Relaxed surfaces of ZnRh2O4 (Fd-3m)

Miller indices refer to the conventional cell with roughly a = 8.5 Å. A slab's termination, or an adsorbate's site, needn't be the most stable one. Unless it was free, the lattice is the bulk crystal's, which may come from another functional.

A (111) slab (48 O, 24 Rh and 12 Zn atoms), relaxed in r2SCAN:
84
Lattice="6.0251 0 0 0 10.4357 0 0 0 29.0983" pbc="T T F"
Rh 4.519 2.521 7.134
Zn 1.506 4.375 8.328
O 4.519 1.023 8.434
O 3.127 3.395 8.421
O 5.911 3.395 8.421
Zn 4.519 9.52 8.368
O 1.506 0.862 8.602
O 4.519 6.093 8.589
O 1.506 6.195 8.584
O 0.104 8.656 8.586
O 2.908 8.656 8.586
Rh 0.009 1.727 9.625
Rh 3.003 1.727 9.625
Rh 4.519 4.355 9.601
Rh 0.003 6.964 9.602
Rh 3.009 6.964 9.602
Rh 1.506 9.562 9.62
O 4.519 2.609 10.712
O 1.506 7.825 10.733
O 0.104 0.077 10.815
O 2.908 0.077 10.815
O 1.506 2.462 10.8
O 3.134 5.269 10.788
O 5.903 5.269 10.788
O 4.519 7.706 10.804
Zn 1.506 4.352 11.488
Zn 4.519 9.561 11.506
Rh 1.506 0.861 12.094
Rh 4.519 6.093 12.07
Zn 4.519 2.606 12.683
Zn 1.506 7.828 12.691
O 0.119 1.667 13.371
O 2.893 1.667 13.371
O 4.519 4.488 13.353
O 3.138 6.888 13.358
O 5.9 6.888 13.358
O 1.506 9.705 13.377
O 1.506 4.344 13.459
O 4.519 9.569 13.48
Rh 1.506 2.609 14.549
Rh 3.014 5.217 14.538
Rh 6.024 5.217 14.538
Rh 4.519 7.827 14.549
Rh 3.014 0.001 14.56
Rh 6.024 0.001 14.56
O 1.506 0.873 15.639
O 4.519 6.084 15.618
O 4.519 0.73 15.745
O 0.119 3.551 15.727
O 2.893 3.551 15.727
O 1.506 5.948 15.721
O 3.138 8.765 15.741
O 5.9 8.765 15.741
Zn 4.519 2.612 16.415
Zn 1.506 7.825 16.407
Rh 1.506 4.356 17.004
Rh 4.519 9.561 17.028
Zn 1.506 0.866 17.61
Zn 4.519 6.093 17.592
O 1.506 2.756 18.298
O 0.104 5.141 18.283
O 2.908 5.141 18.283
O 4.519 7.947 18.294
O 3.134 10.384 18.311
O 5.903 10.384 18.311
O 4.519 2.609 18.386
O 1.506 7.829 18.365
Rh 4.519 0.863 19.497
Rh 0.009 3.491 19.473
Rh 3.003 3.491 19.473
Rh 1.506 6.091 19.478
Rh 0.003 8.689 19.496
Rh 3.009 8.689 19.496
O 1.506 4.356 20.496
O 0.104 6.998 20.512
O 2.908 6.998 20.512
O 1.506 9.458 20.515
O 4.519 9.561 20.51
O 3.127 1.823 20.677
O 5.911 1.823 20.677
O 4.519 4.195 20.664
Zn 4.519 6.134 20.73
Zn 1.506 0.843 20.77
Rh 4.519 2.697 21.965

A (111) slab (24 O, 12 Rh and 6 Zn atoms), relaxed in r2SCAN with the first 16 atoms held:
42
Lattice="6.0251 0 0 -3.0125 5.2179 0 0 0 28.4834" pbc="T T F"
Zn -1.506 4.348 11.475
Rh 4.519 0.87 12.089
Zn 1.506 2.609 12.704
O -0.119 1.671 13.368
O 3.131 1.671 13.368
O 1.506 4.485 13.368
O -1.506 4.348 13.465
Rh 0 0 14.549
Rh 3.013 0 14.549
Rh -1.506 2.609 14.549
O 4.519 0.87 15.634
O 1.506 0.732 15.731
O -0.119 3.547 15.731
O 3.131 3.547 15.731
Zn 1.506 2.609 16.394
Rh -1.506 4.348 17.009
Rh 1.506 2.609 7.083
Zn -1.506 4.348 8.31
O 1.506 1.01 8.43
O 0.121 3.409 8.43
O 2.891 3.409 8.43
O 4.519 0.87 8.583
Rh -0.008 1.735 9.612
Rh 3.02 1.735 9.612
Rh 1.506 4.357 9.612
O 1.506 2.609 10.714
O 3.131 0.069 10.794
O 5.906 0.069 10.794
O 4.519 2.472 10.794
Zn 4.519 0.87 17.617
O -1.506 2.742 18.279
O -2.897 5.151 18.279
O -0.115 5.151 18.279
O 1.506 2.609 18.356
Rh 1.506 0.877 19.482
Rh 0.006 3.475 19.482
Rh 3.006 3.475 19.482
O 0.092 1.792 20.477
O 2.921 1.792 20.477
O 1.506 4.242 20.477
O -1.506 4.348 20.476
Zn 4.519 0.87 20.726

A (100) slab (24 O, 12 Rh and 6 Zn atoms), relaxed in r2SCAN with the first 14 atoms held:
42
Lattice="6.0251 0 0 0 6.0251 0 0 0 26.14" pbc="T T F"
Zn 4.519 3.013 11.43
O 0.119 0 12.411
O 2.894 0 12.411
Rh 1.506 1.506 12.495
Rh 1.506 4.519 12.495
O 0.119 3.013 12.579
O 2.894 3.013 12.579
Zn 4.519 0 13.561
O 1.506 1.625 14.542
O 1.506 4.4 14.542
Rh 0 3.013 14.626
Rh 3.013 3.013 14.626
O 4.519 1.625 14.71
O 4.519 4.4 14.71
Zn 1.506 0 7.885
Rh 4.519 1.592 8.209
O 3.136 3.013 8.192
O 5.901 3.013 8.192
Rh 4.519 4.433 8.209
O 3.214 0 8.297
O 5.824 0 8.297
Zn 1.506 3.013 9.277
O 4.519 1.372 10.295
O 4.519 4.653 10.295
Rh 3.03 0 10.382
Rh 6.008 0 10.382
O 1.506 1.373 10.431
O 1.506 4.652 10.431
Zn 1.506 0 15.71
O 3.142 3.013 16.661
O 5.896 3.013 16.661
Rh 4.519 1.51 16.784
Rh 4.519 4.515 16.784
O 3.131 0 16.859
O 5.906 0 16.859
Zn 1.506 3.013 17.913
Rh 0.052 0 18.836
Rh 2.961 0 18.836
O 4.519 1.272 18.764
O 4.519 4.753 18.764
O 1.506 1.359 18.884
O 1.506 4.666 18.884

A (311) slab (64 O, 32 Rh and 16 Zn atoms), relaxed in r2SCAN:
112
Lattice="10.4357 0 0 3.4786 11.5371 0 0 0 24.6164" pbc="T T F"
Rh 5.87 6.097 7.684
O 6.282 1.235 7.778
O 6.913 4.4 7.776
O 7.675 6.94 7.786
O 2.733 7.045 7.813
O 8.896 9.912 7.788
O 1.041 1.253 7.897
O 1.879 4.151 7.935
O 3.604 9.925 7.961
Rh 3.416 5.268 8.439
Rh 8.561 5.287 8.406
Rh 10.165 11.091 8.373
Zn 9.78 1.737 8.529
Rh 2.603 2.334 8.477
Zn 11.509 7.576 8.497
Rh 4.275 8.144 8.455
Rh 5.22 11.031 8.491
Zn 6.081 2.88 8.711
Zn 7.815 8.662 8.729
O 3.331 0.564 9.029
O 8.583 0.379 9.144
O 4.211 3.468 9.131
O 9.555 3.555 9.117
O 10.336 6.19 9.136
O 5.933 9.202 9.156
O 11.276 9.352 9.164
O 4.911 6.385 9.264
Rh 11.31 4.471 9.683
Rh 13.028 10.216 9.706
O 1.825 2.743 10.263
O 7.965 5.463 10.308
O 4.352 11.129 10.28
O 9.688 11.239 10.33
O 2.588 5.375 10.362
O 3.534 8.508 10.374
O 7.022 2.601 10.497
O 8.75 8.375 10.517
Zn 4.277 0.279 10.656
Zn 6.097 6.033 10.816
Rh 7.806 0.783 10.99
Rh 3.486 3.671 11.024
Rh 8.69 3.668 10.974
Rh 9.552 6.564 10.99
Rh 5.214 9.438 11.045
Rh 10.409 9.456 11.006
Zn 0.906 1.304 11.359
Zn 2.609 7.073 11.412
O 10.352 4.744 11.5
O 12.084 10.516 11.54
O 9.437 1.869 11.632
O 4.351 1.964 11.744
O 11.152 7.656 11.659
O 5.147 4.607 11.77
O 6.082 7.74 11.788
O 6.879 10.383 11.762
Rh 6.09 2.873 12.298
Rh 7.825 8.664 12.318
O 7.833 3.798 12.829
O 8.768 6.93 12.846
O 7.035 1.154 12.855
O 9.563 9.574 12.872
O 2.762 3.882 12.957
O 4.477 9.668 12.984
O 1.83 1.022 13.077
O 3.563 6.793 13.117
Zn 11.305 4.464 13.204
Zn 13.009 10.233 13.258
Rh 3.505 2.081 13.61
Rh 8.701 2.099 13.571
Rh 4.362 4.973 13.626
Rh 5.224 7.869 13.642
Rh 10.428 7.866 13.592
Rh 6.109 10.754 13.626
Zn 7.817 5.504 13.801
Zn 9.638 11.258 13.961
O 5.164 3.162 14.099
O 6.893 8.936 14.119
O 10.38 3.029 14.243
O 4.226 0.298 14.286
O 9.562 0.408 14.337
O 5.949 6.074 14.308
O 11.327 6.162 14.254
O 12.089 8.794 14.353
Rh 0.886 1.321 14.91
Rh 2.604 7.066 14.934
O 9.003 5.152 15.353
O 2.638 2.185 15.453
O 7.981 2.335 15.461
O 3.578 5.347 15.481
O 4.359 7.982 15.5
O 9.703 8.07 15.486
O 5.331 11.158 15.472
O 10.583 10.973 15.588
Zn 6.099 2.875 15.887
Zn 7.833 8.658 15.906
Rh 8.694 0.506 16.126
Zn 2.405 3.962 16.12
Rh 11.311 9.203 16.139
Zn 4.134 9.8 16.088
Rh 3.749 0.446 16.243
Rh 9.639 3.393 16.161
Rh 5.354 6.25 16.211
Rh 10.498 6.269 16.177
O 10.311 1.613 16.655
O 12.036 7.386 16.681
O 12.873 10.284 16.719
O 5.019 1.626 16.828
O 11.181 4.492 16.804
O 6.24 4.597 16.83
O 7.002 7.137 16.84
O 7.632 10.302 16.839
Rh 8.045 5.44 16.932

A (211) slab (48 O, 24 Rh and 12 Zn atoms), relaxed in r2SCAN with the first 36 atoms held:
84
Lattice="6.0251 0 0 0 14.7583 0 0 0 24.7757" pbc="T T F"
O 4.519 3.641 10.511
Rh 1.506 0 10.649
O 1.506 3.544 10.649
Zn 1.506 5.534 10.649
Rh 4.519 7.379 10.649
Zn 1.506 9.224 10.649
O 1.506 11.214 10.649
O 4.519 11.117 10.786
O 0.119 1.278 11.45
O 2.894 1.278 11.45
Rh 0 12.299 11.518
Rh 3.013 12.299 11.518
O 3.131 8.561 11.587
O 5.906 8.561 11.587
O 1.506 13.48 12.251
Zn 4.519 0.615 12.388
Rh 1.506 2.46 12.388
Zn 4.519 4.305 12.388
O 4.519 6.295 12.388
Rh 4.519 9.839 12.388
O 4.519 13.383 12.388
O 1.506 6.198 12.525
O 3.131 11.117 13.189
O 5.906 11.117 13.189
O 0.119 3.641 13.326
O 2.894 3.641 13.326
Rh 0 7.379 13.257
Rh 3.013 7.379 13.257
O 4.519 8.561 13.99
O 1.506 1.375 14.127
Rh 1.506 4.919 14.127
O 1.506 8.464 14.127
Zn 1.506 10.454 14.127
Rh 4.519 12.299 14.127
Zn 1.506 14.143 14.127
O 4.519 1.278 14.264
Rh 4.519 2.387 7.155
O 1.506 6.385 7.27
O 4.519 6.282 7.372
Zn 1.506 4.573 7.662
O 3.122 3.645 8.107
O 5.915 3.645 8.107
Rh 0.025 7.426 8.089
Rh 2.988 7.426 8.089
O 0.028 11.285 8.057
O 2.985 11.285 8.057
Rh 1.506 12.043 8.803
O 4.519 1.349 8.907
Rh 4.519 4.939 8.874
O 1.506 8.519 8.851
O 4.519 8.501 8.948
Zn 4.519 10.491 8.883
O 1.506 1.286 9.108
Zn 4.519 14.199 9.323
O 3.137 6.222 9.669
O 5.901 6.222 9.669
Rh 0.008 2.445 9.776
Rh 3.005 2.445 9.776
O 0.159 13.461 9.845
O 2.853 13.461 9.845
O 0.136 6.228 14.937
O 2.877 6.228 14.937
Rh 0 2.468 15.029
Rh 3.012 2.468 15.029
O 3.144 13.469 15.05
O 5.893 13.469 15.05
Zn 4.519 5.368 15.398
O 4.519 3.546 15.72
O 1.506 3.633 15.664
Rh 4.519 0.011 15.894
Rh 1.506 7.501 15.891
Zn 4.519 9.236 15.917
O 4.519 11.243 15.873
O 1.506 11.384 15.852
O 3.095 1.199 16.536
O 5.942 1.199 16.536
O 0.167 8.675 16.766
O 2.846 8.675 16.766
Rh 0.004 12.362 16.799
Rh 3.008 12.362 16.799
Zn 1.506 0.398 17.118
Rh 1.506 10.089 17.206
O 4.519 13.423 17.493
O 1.506 13.348 17.654
